Relaxed structures: P21/m ZrTe3(001) on Cmcm NiB(110)

1 cell of ZrTe3(001) on 2 of NiB(110), with [010] along [1-10]; the film is strained by +0.0% and −1.0% in the plane and +0.6% along its normal. The learned potential PET-MAD placed the film on the substrate, for up to three pairs of terminations. DFT then relaxed up to 6 Å on each side of the interface, with the rest of the substrate held and the rest of the film rigid, and the same atoms of each slab alone.

The interface (16 B, 16 Ni, 12 Te and 4 Zr atoms), relaxed in r2SCAN+rVV10:
48
Lattice="0 3.9307 0 -5.918 0 0 0 0 43.2" pbc="T T F"
Ni -3.702 2.685 7.174
Ni -0.743 2.685 7.174
B -3.701 0.739 7.647
B -0.742 0.739 7.647
B -5.182 3.724 7.892
B -2.223 3.724 7.892
Ni -5.18 1.681 8.821
Ni -2.221 1.681 8.821
Ni -3.7 3.68 9.626
Ni -0.741 3.68 9.626
B -3.701 1.727 10.355
B -0.742 1.727 10.355
B -5.181 0.781 10.723
B -2.222 0.781 10.723
Ni -5.178 2.776 11.486
Ni -2.219 2.776 11.486
Ni -3.7 0.793 12.279
Ni -0.741 0.788 12.28
B -3.7 2.786 13.055
B -0.741 2.78 13.061
B -5.182 1.839 13.419
B -2.217 1.839 13.419
Ni -5.178 3.823 14.162
Ni -2.221 3.824 14.163
Ni -3.7 1.855 14.949
Ni -0.74 1.856 14.976
B -3.7 3.707 15.895
B -0.74 3.735 15.927
B -5.182 2.8 16.137
B -2.217 2.799 16.137
Ni -5.154 0.858 16.657
Ni -2.245 0.858 16.656
Te -5.181 1.252 19.129
Te -2.222 1.252 19.128
Zr -3.701 3.209 20.788
Te -0.746 3.2 21.945
Te -3.701 1.248 22.989
Zr -0.744 1.238 24.142
Te -5.244 3.206 25.826
Te -2.127 3.201 25.881
Te -3.702 1.216 29.223
Te -0.57 1.248 29.295
Zr -5.075 3.203 30.977
Te -2.12 3.2 32.11
Te -5.069 1.238 33.177
Zr -2.113 1.234 34.323
Te -3.499 3.195 36.036
Te -0.697 3.205 36.009

The strained slab of P21/m ZrTe3(001) alone (12 Te and 4 Zr atoms), relaxed in r2SCAN+rVV10:
16
Lattice="0 3.9307 0 -5.918 0 0 0 0 30.24" pbc="T T F"
Te -5.09 1.233 6.624
Te -2.325 1.231 6.62
Zr -3.706 3.197 8.368
Te -0.75 3.197 9.49
Te -3.705 1.232 10.567
Zr -0.749 1.232 11.697
Te -5.249 3.199 13.381
Te -2.132 3.195 13.437
Te -3.707 1.209 16.778
Te -0.575 1.242 16.85
Zr -5.08 3.197 18.532
Te -2.125 3.193 19.665
Te -5.073 1.232 20.733
Zr -2.118 1.228 21.878
Te -3.504 3.189 23.592
Te -0.702 3.199 23.564
